Relaxed structures from a DFT study of an adlayer of TiCp on Si-terminated TiSi(210) (axes b < c < a)

They can include metastable forms and reference structures, such as a clean host or a free molecule. Learned potentials proposed many of the starting structures, and made any amorphous part.

A slab (C30H30Si64Ti70), relaxed in rev-vdW-DF2 with the first 72 atoms held:
194
Lattice="13.9654 0 0 -0.3216 13.9617 0 0 0 27.5" pbc="T T F"
Si 6.966 1.031 6
Si 13.211 1.752 6
Si 3.394 4.522 6
Si 9.639 5.242 6
Si -0.178 8.012 6
Si 6.067 8.733 6
Si 10.216 11.503 6
Si 2.496 12.223 6
Ti 4.547 0.161 6.142
Ti 8.825 2.804 6.142
Ti 0.975 3.652 6.142
Ti 5.253 6.295 6.142
Ti 11.369 7.142 6.142
Ti 1.682 9.785 6.142
Ti 7.797 10.633 6.142
Ti 12.075 13.275 6.142
Ti 1.365 0.478 6.636
Ti 5.644 3.121 6.636
Ti 11.759 3.969 6.636
Ti 2.072 6.612 6.636
Ti 8.187 7.459 6.636
Ti 12.466 10.102 6.636
Ti 4.616 10.95 6.636
Ti 8.894 13.593 6.636
Si 10.945 1.531 6.778
Si 3.225 2.251 6.778
Si 7.373 5.021 6.778
Si 13.618 5.742 6.778
Si 3.802 8.511 6.778
Si 10.047 9.232 6.778
Si 0.23 12.002 6.778
Si 6.475 12.723 6.778
Si 1.505 2.589 8.426
Si 7.75 3.309 8.426
Si 11.899 6.079 8.426
Si 4.179 6.8 8.426
Si 8.327 9.57 8.426
Si 0.607 10.29 8.426
Si 4.755 13.06 8.426
Si 11.001 13.781 8.426
Ti 6.936 0.871 8.568
Ti 13.052 1.719 8.568
Ti 3.365 4.362 8.568
Ti 9.48 5.209 8.568
Ti 13.758 7.852 8.568
Ti 5.908 8.7 8.568
Ti 10.186 11.343 8.568
Ti 2.336 12.19 8.568
Ti 3.755 1.188 9.062
Ti 9.87 2.036 9.062
Ti 0.183 4.679 9.062
Ti 6.298 5.526 9.062
Ti 10.577 8.169 9.062
Ti 2.727 9.017 9.062
Ti 7.005 11.66 9.062
Ti 13.12 12.507 9.062
Si 1.336 0.318 9.204
Si 5.484 3.088 9.204
Si 11.73 3.809 9.204
Si 1.913 6.579 9.204
Si 8.158 7.299 9.204
Si 12.306 10.069 9.204
Si 4.586 10.79 9.204
Si 8.735 13.559 9.204
Si 13.582 0.656 10.852
Si 5.862 1.377 10.852
Si 10.01 4.146 10.852
Si 2.29 4.867 10.852
Si 6.438 7.637 10.852
Si 12.683 8.357 10.852
Si 2.866 11.127 10.852
Si 9.112 11.848 10.852
Ti 1.496 2.418 10.993
Ti 7.592 3.259 11.048
Ti 11.844 5.932 11.04
Ti 4.014 6.739 11.039
Ti 8.31 9.4 10.976
Ti 0.442 10.267 10.998
Ti 4.682 12.902 11.051
Ti 10.84 13.73 11.053
Ti 7.987 0.115 11.529
Ti 12.248 2.749 11.517
Ti 4.429 3.605 11.524
Ti 8.708 6.249 11.497
Ti 0.838 7.085 11.541
Ti 5.108 9.726 11.527
Ti 11.247 10.597 11.536
Ti 1.564 13.243 11.535
Si 0.031 4.652 11.558
Si 6.269 5.39 11.609
Si 2.708 8.849 11.621
Si 6.83 11.644 11.598
Si 3.627 1.161 11.682
Si 9.823 1.895 11.661
Si 10.445 8.131 11.676
Si 13.095 12.373 11.663
Si 0.353 2.965 13.2
Si 0.989 9.124 13.228
Si 7.167 9.914 13.179
Ti 8.954 11.767 13.307
Ti 13.562 0.549 13.354
Ti 5.787 1.337 13.358
Ti 10.023 4.029 13.364
Ti 2.12 4.848 13.354
Si 4.604 5.677 13.409
Ti 6.443 7.491 13.372
Ti 12.547 8.372 13.408
Ti 2.822 10.954 13.381
Si 10.786 6.51 13.543
Si 11.439 12.683 13.496
Si 3.641 13.468 13.49
Si 8.217 2.187 13.554
Ti 12.932 5.196 13.728
Ti 6.878 4.307 13.755
Ti 10.447 0.829 13.874
Ti 2.479 1.832 13.898
Ti 3.207 7.757 13.89
Ti 9.299 8.75 13.893
Ti -0.212 11.257 13.896
Ti 5.77 12.103 13.889
Si 8.521 6.169 14.141
Si 4.503 3.391 14.228
Si 11.197 10.469 14.218
Si 1.365 13.272 14.225
Si 7.666 13.838 14.185
Si 12.169 2.778 14.279
Si 4.987 9.68 14.281
Si 0.784 6.902 14.388
Ti 0.678 3.585 15.56
Ti 1.331 9.486 15.631
Ti 7.455 10.146 15.598
Ti 3.421 5.159 15.8
Ti 9.661 12.319 15.807
H 10.297 1.575 15.894
H 3.512 8.314 15.946
H 10.018 8.451 15.908
H 13.224 11.762 15.903
Ti 3.01 12.095 15.862
H 2.881 1.452 15.959
H 5.863 7.014 16.026
H 6.185 12.419 15.994
H 12.533 0.087 16.223
H 5.046 0.714 16.258
C 9.108 8.931 16.343
C -0.144 10.922 16.332
C 10.371 0.601 16.423
C 2.063 2.095 16.352
C 3.691 7.325 16.448
H 12.329 9.242 16.523
C 5.201 12.502 16.513
H 0.381 0.647 16.609
C 4.99 6.747 16.611
H 7.771 7.173 16.681
C 11.266 13.874 16.724
C 13.265 9.693 16.841
C 4.53 13.737 16.774
C 0.82 1.603 16.874
C 8.009 8.206 16.913
C 2.328 3.387 16.987
C 9.13 10.26 16.977
C 1.129 11.149 17.029
H 10.123 10.754 17.123
H 3.402 3.648 17.184
H 1.439 12.209 17.222
C 9.359 0.098 17.309
H 8.328 0.443 17.352
C 2.838 6.738 17.449
C 4.683 11.527 17.432
H 4.984 10.483 17.486
C 4.92 5.765 17.621
H 1.783 6.955 17.588
C 0.285 2.573 17.746
C 11.002 12.921 17.726
C 1.194 3.653 17.849
C 7.316 9.052 17.796
C 0.2 9.152 17.776
C 3.57 13.512 17.783
H 5.733 5.121 17.948
C 1.31 10.015 17.915
C 7.989 10.293 17.871
C 9.629 13.063 18.107
H 3.197 0.286 18.184
H 13.268 2.523 18.214
C 3.599 5.797 18.163
C 3.695 12.156 18.209
H 11.723 12.227 18.154
H 0.077 8.189 18.27
H 6.391 8.795 18.313
H 1.032 4.551 18.439
H 2.175 9.818 18.544
H 7.654 11.14 18.464
H 9.137 12.49 18.887
H 3.235 5.158 18.963
H 3.094 11.69 18.985

A slab (C30H30Si64Ti70, net moment 2.1 μB), relaxed in rev-vdW-DF2 with the first 72 atoms held:
194
Lattice="13.9654 0 0 -0.3216 13.9617 0 0 0 27.5" pbc="T T F"
Si 6.966 1.031 6
Si 13.211 1.752 6
Si 3.394 4.522 6
Si 9.639 5.242 6
Si -0.178 8.012 6
Si 6.067 8.733 6
Si 10.216 11.503 6
Si 2.496 12.223 6
Ti 4.547 0.161 6.142
Ti 8.825 2.804 6.142
Ti 0.975 3.652 6.142
Ti 5.253 6.295 6.142
Ti 11.369 7.142 6.142
Ti 1.682 9.785 6.142
Ti 7.797 10.633 6.142
Ti 12.075 13.275 6.142
Ti 1.365 0.478 6.636
Ti 5.644 3.121 6.636
Ti 11.759 3.969 6.636
Ti 2.072 6.612 6.636
Ti 8.187 7.459 6.636
Ti 12.466 10.102 6.636
Ti 4.616 10.95 6.636
Ti 8.894 13.593 6.636
Si 10.945 1.531 6.778
Si 3.225 2.251 6.778
Si 7.373 5.021 6.778
Si 13.618 5.742 6.778
Si 3.802 8.511 6.778
Si 10.047 9.232 6.778
Si 0.23 12.002 6.778
Si 6.475 12.723 6.778
Si 1.505 2.589 8.426
Si 7.75 3.309 8.426
Si 11.899 6.079 8.426
Si 4.179 6.8 8.426
Si 8.327 9.57 8.426
Si 0.607 10.29 8.426
Si 4.755 13.06 8.426
Si 11.001 13.781 8.426
Ti 6.936 0.871 8.568
Ti 13.052 1.719 8.568
Ti 3.365 4.362 8.568
Ti 9.48 5.209 8.568
Ti 13.758 7.852 8.568
Ti 5.908 8.7 8.568
Ti 10.186 11.343 8.568
Ti 2.336 12.19 8.568
Ti 3.755 1.188 9.062
Ti 9.87 2.036 9.062
Ti 0.183 4.679 9.062
Ti 6.298 5.526 9.062
Ti 10.577 8.169 9.062
Ti 2.727 9.017 9.062
Ti 7.005 11.66 9.062
Ti 13.12 12.507 9.062
Si 1.336 0.318 9.204
Si 5.484 3.088 9.204
Si 11.73 3.809 9.204
Si 1.913 6.579 9.204
Si 8.158 7.299 9.204
Si 12.306 10.069 9.204
Si 4.586 10.79 9.204
Si 8.735 13.559 9.204
Si 13.582 0.656 10.852
Si 5.862 1.377 10.852
Si 10.01 4.146 10.852
Si 2.29 4.867 10.852
Si 6.438 7.637 10.852
Si 12.683 8.357 10.852
Si 2.866 11.127 10.852
Si 9.112 11.848 10.852
Ti 1.449 2.427 11.041
Ti 7.598 3.243 11.041
Ti 11.849 5.918 11.044
Ti 4.003 6.786 10.98
Ti 0.463 10.226 11.023
Ti 4.743 12.891 10.995
Ti 10.832 13.762 10.997
Ti 8.275 9.404 11.064
Ti 7.998 0.114 11.493
Ti 12.269 2.764 11.527
Ti 4.408 3.581 11.511
Si 6.266 5.367 11.548
Ti 8.688 6.237 11.546
Ti 0.857 7.102 11.532
Ti 5.148 9.742 11.541
Ti 11.233 10.554 11.535
Ti 1.548 13.227 11.544
Si 3.592 1.175 11.625
Si 0.045 4.647 11.611
Si 13.1 12.348 11.56
Si 9.828 1.905 11.688
Si 10.42 8.115 11.665
Si 2.715 8.885 11.681
Si 6.879 11.617 11.668
Si 4.54 5.642 13.165
Si 11.418 12.631 13.219
Si 3.592 13.417 13.201
Ti 6.354 7.463 13.308
Ti 12.547 8.325 13.319
Ti 13.565 0.483 13.35
Ti 5.711 1.309 13.4
Si 0.375 2.99 13.429
Ti 9.958 4.053 13.377
Ti 2.127 4.902 13.377
Si 1.049 9.194 13.438
Ti 2.869 11.003 13.435
Ti 9.022 11.811 13.37
Si 8.19 2.187 13.547
Si 10.739 6.484 13.525
Si 7.24 9.958 13.536
Ti 6.807 4.316 13.727
Ti 13.696 11.336 13.732
Ti 12.916 5.234 13.752
Ti 10.516 0.756 13.9
Ti 2.525 1.657 13.924
Ti 3.338 7.728 13.909
Ti 9.399 8.698 13.938
Ti 5.729 12.223 13.872
Si 7.661 13.866 14.11
Si 12.055 2.819 14.227
Si 5.004 9.668 14.227
Si 4.42 3.473 14.285
Si 8.42 6.206 14.284
Si 0.748 6.982 14.252
Si 11.338 10.447 14.314
Si 1.378 13.202 14.431
Ti 5.151 5.91 15.509
Ti 11.955 12.911 15.605
Ti 3.823 13.656 15.596
Ti 13.529 9.333 15.651
Ti 13.772 1.686 15.814
Ti 7.151 8.218 15.814
H 10.047 1.148 15.911
H 2.918 2.177 15.985
H 1.233 4.328 15.973
H 3.145 8.194 16.045
H 10.317 8.281 15.985
H 6.323 11.865 16.014
H 9.097 10.673 16.142
C 10.706 0.34 16.318
C 3.766 7.35 16.425
C 1.919 2.253 16.48
C 9.371 8.492 16.513
C 5.496 12.401 16.522
C 1.152 3.454 16.611
H 8.945 12.617 16.6
H 2.285 5.698 16.675
C 8.772 9.781 16.665
H 3.935 10.806 16.74
C 3.254 6.109 16.918
C 9.896 13.07 16.864
H 6.723 0.451 16.952
C 11.975 0.639 16.978
C 5.098 7.529 17.008
C 4.291 11.798 17.008
H 12.218 1.72 17.141
C 5.593 13.704 17.114
H 5.498 8.556 17.155
H 1.02 7.244 17.414
H 12.282 7.197 17.435
C 1.447 1.343 17.488
C 8.746 7.609 17.456
C 0.366 8.103 17.523
H 1.816 0.334 17.649
C 0.189 3.265 17.623
H 8.996 6.56 17.601
C 12.911 8.078 17.552
C 7.742 9.681 17.629
C 4.24 5.49 17.713
C 0.786 9.45 17.69
H 1.817 9.801 17.698
C 5.354 6.354 17.811
C 12.454 9.408 17.753
H 11.413 9.71 17.805
C 13.594 10.258 17.841
C 10.841 12.584 17.787
C 3.623 12.74 17.818
H 13.4 3.985 17.934
C 11.908 13.506 17.887
C 4.425 13.919 17.886
H 7.097 10.49 17.967
H 13.585 11.333 17.99
H 4.167 4.492 18.142
C 0.401 1.969 18.184
C 7.772 8.351 18.15
H 10.769 11.639 18.322
H 2.664 12.582 18.308
H 4.495 0.868 18.427
H 6.265 6.129 18.357
H 12.778 13.395 18.529
H 7.126 7.983 18.942
H 13.779 1.531 18.986

A slab (C35H35Si64Ti71, net moment 1.5 μB), relaxed in rev-vdW-DF2 with the first 72 atoms held:
205
Lattice="13.9654 0 0 -0.3216 13.9617 0 0 0 27.5" pbc="T T F"
Si 6.966 1.031 6
Si 13.211 1.752 6
Si 3.394 4.522 6
Si 9.639 5.242 6
Si -0.178 8.012 6
Si 6.067 8.733 6
Si 10.216 11.503 6
Si 2.496 12.223 6
Ti 4.547 0.161 6.142
Ti 8.825 2.804 6.142
Ti 0.975 3.652 6.142
Ti 5.253 6.295 6.142
Ti 11.369 7.142 6.142
Ti 1.682 9.785 6.142
Ti 7.797 10.633 6.142
Ti 12.075 13.275 6.142
Ti 1.365 0.478 6.636
Ti 5.644 3.121 6.636
Ti 11.759 3.969 6.636
Ti 2.072 6.612 6.636
Ti 8.187 7.459 6.636
Ti 12.466 10.102 6.636
Ti 4.616 10.95 6.636
Ti 8.894 13.593 6.636
Si 10.945 1.531 6.778
Si 3.225 2.251 6.778
Si 7.373 5.021 6.778
Si 13.618 5.742 6.778
Si 3.802 8.511 6.778
Si 10.047 9.232 6.778
Si 0.23 12.002 6.778
Si 6.475 12.723 6.778
Si 1.505 2.589 8.426
Si 7.75 3.309 8.426
Si 11.899 6.079 8.426
Si 4.179 6.8 8.426
Si 8.327 9.57 8.426
Si 0.607 10.29 8.426
Si 4.755 13.06 8.426
Si 11.001 13.781 8.426
Ti 6.936 0.871 8.568
Ti 13.052 1.719 8.568
Ti 3.365 4.362 8.568
Ti 9.48 5.209 8.568
Ti 13.758 7.852 8.568
Ti 5.908 8.7 8.568
Ti 10.186 11.343 8.568
Ti 2.336 12.19 8.568
Ti 3.755 1.188 9.062
Ti 9.87 2.036 9.062
Ti 0.183 4.679 9.062
Ti 6.298 5.526 9.062
Ti 10.577 8.169 9.062
Ti 2.727 9.017 9.062
Ti 7.005 11.66 9.062
Ti 13.12 12.507 9.062
Si 1.336 0.318 9.204
Si 5.484 3.088 9.204
Si 11.73 3.809 9.204
Si 1.913 6.579 9.204
Si 8.158 7.299 9.204
Si 12.306 10.069 9.204
Si 4.586 10.79 9.204
Si 8.735 13.559 9.204
Si 13.582 0.656 10.852
Si 5.862 1.377 10.852
Si 10.01 4.146 10.852
Si 2.29 4.867 10.852
Si 6.438 7.637 10.852
Si 12.683 8.357 10.852
Si 2.866 11.127 10.852
Si 9.112 11.848 10.852
Ti 1.486 2.422 11.002
Ti 7.592 3.255 11.037
Ti 11.839 5.933 11.024
Ti 4.019 6.739 11.041
Ti 8.311 9.4 10.977
Ti 0.441 10.269 10.999
Ti 4.681 12.903 11.055
Ti 10.839 13.723 11.054
Ti 7.985 0.108 11.529
Ti 12.246 2.747 11.531
Ti 4.43 3.608 11.526
Ti 8.711 6.256 11.527
Ti 0.848 7.091 11.543
Ti 5.111 9.727 11.523
Ti 11.248 10.605 11.533
Ti 1.561 13.245 11.532
Si 9.824 1.879 11.649
Si 0.027 4.658 11.563
Si 6.279 5.387 11.611
Si 2.715 8.852 11.621
Si 6.833 11.639 11.593
Si 3.623 1.163 11.678
Si 10.445 8.149 11.671
Si 13.093 12.379 11.669
Si 0.354 2.988 13.23
Si 0.992 9.127 13.227
Si 7.169 9.904 13.176
Ti 9.993 3.995 13.316
Ti 8.949 11.76 13.316
Ti 13.53 0.578 13.36
Ti 5.768 1.334 13.361
Ti 2.134 4.858 13.35
Si 4.616 5.684 13.413
Ti 6.49 7.467 13.384
Ti 12.557 8.349 13.42
Ti 2.822 10.955 13.385
Si 8.188 2.163 13.519
Si 10.799 6.486 13.452
Si 11.428 12.692 13.506
Si 3.62 13.472 13.491
Ti 12.961 5.225 13.735
Ti 6.883 4.301 13.755
Ti 10.438 0.853 13.89
Ti 2.475 1.841 13.887
Ti 3.217 7.771 13.892
Ti 9.299 8.735 13.902
Ti -0.218 11.256 13.898
Ti 5.751 12.105 13.868
Si 4.499 3.401 14.232
Si 8.595 6.12 14.233
Si 11.191 10.462 14.203
Si 1.336 13.29 14.219
Si 7.655 13.827 14.193
Si 12.144 2.825 14.317
Si 5.001 9.678 14.276
Si 0.815 6.913 14.399
Ti 0.63 3.626 15.603
Ti 1.326 9.483 15.632
Ti 7.471 10.248 15.578
Ti 10.945 4.925 15.66
Ti 3.411 5.189 15.796
Ti 9.694 12.372 15.802
H 2.866 1.473 15.901
H 10.232 1.608 15.901
H 9.971 8.479 15.927
H 13.187 11.734 15.906
Ti 2.96 12.11 15.865
H 5.856 7.024 15.972
H 3.519 8.331 15.989
H 6.125 12.445 15.987
H 12.523 0.202 16.206
H 4.989 0.737 16.257
C 2.057 2.118 16.316
C 9.07 8.995 16.345
C -0.172 10.9 16.334
C 10.347 0.64 16.432
C 3.711 7.345 16.484
H 12.323 9.197 16.496
C 5.149 12.527 16.518
C 5.008 6.753 16.588
H 7.617 7.326 16.601
H 0.407 0.651 16.669
C 11.268 13.952 16.715
C 13.25 9.659 16.83
C 4.475 13.76 16.775
C 0.852 1.612 16.907
C 2.354 3.403 16.946
C 7.924 8.323 16.885
C 9.134 10.32 16.984
C 1.093 11.138 17.04
H 3.445 3.647 17.088
H 10.136 10.789 17.139
H 1.392 12.199 17.242
C 9.366 0.112 17.339
H 8.935 3.265 17.268
H 8.324 0.422 17.397
C 4.633 11.551 17.435
C 9.722 3.99 17.464
C 9.557 5.398 17.546
H 8.619 5.932 17.465
C 2.887 6.738 17.496
H 4.933 10.508 17.486
C 4.967 5.749 17.578
H 11.531 2.707 17.658
C 11.095 3.7 17.675
H 1.839 6.961 17.678
C 11.046 12.991 17.721
C 0.379 2.562 17.831
C 10.828 5.981 17.796
C 0.188 9.121 17.764
C 7.259 9.186 17.772
C 3.515 13.534 17.784
C 1.28 3.649 17.883
C 11.782 4.932 17.884
H 5.787 5.092 17.864
H 11.031 7.046 17.899
C 1.285 9.999 17.917
C 7.984 10.395 17.865
H 12.844 5.051 18.069
H 11.793 12.316 18.137
C 9.679 13.099 18.129
H 3.142 0.308 18.185
C 3.666 5.776 18.162
H 0.075 8.152 18.248
C 3.643 12.179 18.212
H 6.318 8.962 18.272
H 13.421 2.484 18.401
H 1.164 4.532 18.508
H 7.676 11.252 18.457
H 2.149 9.81 18.55
H 9.219 12.515 18.92
H 3.326 5.12 18.96
H 3.043 11.712 18.987

A slab (C35H35Si64Ti71, net moment 1.3 μB), relaxed in rev-vdW-DF2 with the first 72 atoms held:
205
Lattice="13.9654 0 0 -0.3216 13.9617 0 0 0 27.5" pbc="T T F"
Si 6.966 1.031 6
Si 13.211 1.752 6
Si 3.394 4.522 6
Si 9.639 5.242 6
Si -0.178 8.012 6
Si 6.067 8.733 6
Si 10.216 11.503 6
Si 2.496 12.223 6
Ti 4.547 0.161 6.142
Ti 8.825 2.804 6.142
Ti 0.975 3.652 6.142
Ti 5.253 6.295 6.142
Ti 11.369 7.142 6.142
Ti 1.682 9.785 6.142
Ti 7.797 10.633 6.142
Ti 12.075 13.275 6.142
Ti 1.365 0.478 6.636
Ti 5.644 3.121 6.636
Ti 11.759 3.969 6.636
Ti 2.072 6.612 6.636
Ti 8.187 7.459 6.636
Ti 12.466 10.102 6.636
Ti 4.616 10.95 6.636
Ti 8.894 13.593 6.636
Si 10.945 1.531 6.778
Si 3.225 2.251 6.778
Si 7.373 5.021 6.778
Si 13.618 5.742 6.778
Si 3.802 8.511 6.778
Si 10.047 9.232 6.778
Si 0.23 12.002 6.778
Si 6.475 12.723 6.778
Si 1.505 2.589 8.426
Si 7.75 3.309 8.426
Si 11.899 6.079 8.426
Si 4.179 6.8 8.426
Si 8.327 9.57 8.426
Si 0.607 10.29 8.426
Si 4.755 13.06 8.426
Si 11.001 13.781 8.426
Ti 6.936 0.871 8.568
Ti 13.052 1.719 8.568
Ti 3.365 4.362 8.568
Ti 9.48 5.209 8.568
Ti 13.758 7.852 8.568
Ti 5.908 8.7 8.568
Ti 10.186 11.343 8.568
Ti 2.336 12.19 8.568
Ti 3.755 1.188 9.062
Ti 9.87 2.036 9.062
Ti 0.183 4.679 9.062
Ti 6.298 5.526 9.062
Ti 10.577 8.169 9.062
Ti 2.727 9.017 9.062
Ti 7.005 11.66 9.062
Ti 13.12 12.507 9.062
Si 1.336 0.318 9.204
Si 5.484 3.088 9.204
Si 11.73 3.809 9.204
Si 1.913 6.579 9.204
Si 8.158 7.299 9.204
Si 12.306 10.069 9.204
Si 4.586 10.79 9.204
Si 8.735 13.559 9.204
Si 13.582 0.656 10.852
Si 5.862 1.377 10.852
Si 10.01 4.146 10.852
Si 2.29 4.867 10.852
Si 6.438 7.637 10.852
Si 12.683 8.357 10.852
Si 2.866 11.127 10.852
Si 9.112 11.848 10.852
Ti 1.486 2.418 10.992
Ti 7.583 3.265 11.042
Ti 11.839 5.93 11.023
Ti 4.021 6.744 11.009
Ti 8.305 9.401 11.005
Ti 0.441 10.266 11.004
Ti 4.704 12.905 11.027
Ti 10.841 13.726 11.067
Ti 7.971 0.101 11.549
Ti 12.234 2.743 11.538
Ti 4.417 3.599 11.537
Ti 8.706 6.251 11.523
Ti 0.849 7.077 11.537
Ti 5.119 9.738 11.525
Ti 11.245 10.596 11.508
Ti 1.551 13.226 11.466
Si 0.022 4.653 11.563
Si 6.266 5.389 11.62
Si 2.712 8.86 11.585
Si 6.853 11.624 11.603
Si 3.617 1.147 11.661
Si 9.807 1.885 11.655
Si 10.446 8.139 11.663
Si 13.071 12.375 11.68
Si 0.343 2.952 13.197
Si 1.009 9.116 13.224
Ti 9.98 4.01 13.317
Si 7.166 9.917 13.268
Ti 8.976 11.764 13.327
Ti 13.541 0.544 13.389
Ti 5.719 1.383 13.407
Ti 2.103 4.799 13.366
Si 4.574 5.679 13.37
Si 10.795 6.478 13.443
Ti 6.43 7.477 13.393
Ti 12.581 8.311 13.42
Ti 2.821 10.952 13.368
Si 3.61 13.467 13.447
Si 8.174 2.202 13.512
Si 11.427 12.683 13.593
Ti 6.819 4.301 13.778
Ti 12.996 5.226 13.758
Ti 3.287 7.848 13.787
Ti 5.783 12.175 13.84
Ti 10.461 0.888 13.91
Ti 2.437 1.741 13.86
Ti 9.29 8.726 13.865
Ti -0.249 11.2 13.877
Si 11.206 10.391 14.131
Si 1.353 13.15 14.06
Si 8.567 6.133 14.227
Si 7.662 13.864 14.197
Si 12.142 2.853 14.292
Si 4.346 3.469 14.271
Si 4.984 9.741 14.339
Si 0.93 6.886 14.443
Ti 0.597 3.44 15.583
Ti 1.473 9.264 15.6
Ti 10.945 4.992 15.662
Ti 3.392 5.861 15.7
Ti 7.454 10.618 15.685
H 10.72 1.668 15.807
H 2.59 1.022 15.869
H 9.741 8.412 15.88
H 13.288 11.55 15.981
Ti 9.219 12.706 15.973
H 3.642 12.838 15.951
H 13.945 0.447 16.128
C 1.83 1.684 16.343
C 8.969 9.072 16.345
C 10.343 0.763 16.359
H 6.343 5.93 16.501
C -0.036 10.784 16.47
Ti 6.651 13.312 16.501
C 0.477 1.293 16.599
H 7.235 7.695 16.58
H 12.547 9.024 16.617
H 4.733 1.352 16.742
H 8.254 1.486 16.834
H 4.947 8.238 16.831
C 4.292 13.076 16.789
C 7.741 8.6 16.891
C 13.472 9.507 16.927
H 11.941 13.679 16.922
C 9.036 0.737 17.007
C 5.386 6.047 17.008
C 9.294 10.311 17.027
H 10.288 10.776 17.005
H 1.803 11.958 17.006
C 1.216 11.05 17.112
C 10.89 13.861 17.122
C 4.996 0.413 17.228
C 2.132 2.767 17.225
C 4.651 7.251 17.174
H 3.102 3.23 17.307
H 8.641 3.94 17.383
H 8.947 6.62 17.39
C 13.9 2.183 17.547
C 9.576 4.477 17.527
C 9.737 5.889 17.51
H 4.959 3.947 17.61
C 4.636 4.985 17.57
H 4.768 11.047 17.58
C 11.111 6.178 17.719
C 4.888 12.125 17.658
H 11.036 2.829 17.838
C 10.848 3.895 17.764
H 11.557 7.17 17.752
C 0.496 8.964 17.774
C 7.28 9.535 17.843
H 12.884 2.163 17.926
C 0.954 3.093 17.938
C 11.801 4.946 17.885
C 3.446 6.925 17.852
C 1.552 9.919 17.893
C 8.246 10.564 17.968
H 12.864 4.837 18.07
C 3.436 5.531 18.099
H 2.67 7.621 18.144
C 10.124 13.237 18.117
C 8.787 13.759 18.078
H 0.455 7.981 18.24
C 5.83 0.265 18.364
H 6.347 9.467 18.399
H 2.456 9.81 18.489
H 2.662 4.992 18.634
C 5.635 12.831 18.631
H 0.842 3.882 18.679
H 8.223 11.355 18.706
H 10.482 12.482 18.815
H 8.04 13.597 18.848
H 6.28 1.072 18.941
H 6.197 12.383 19.449
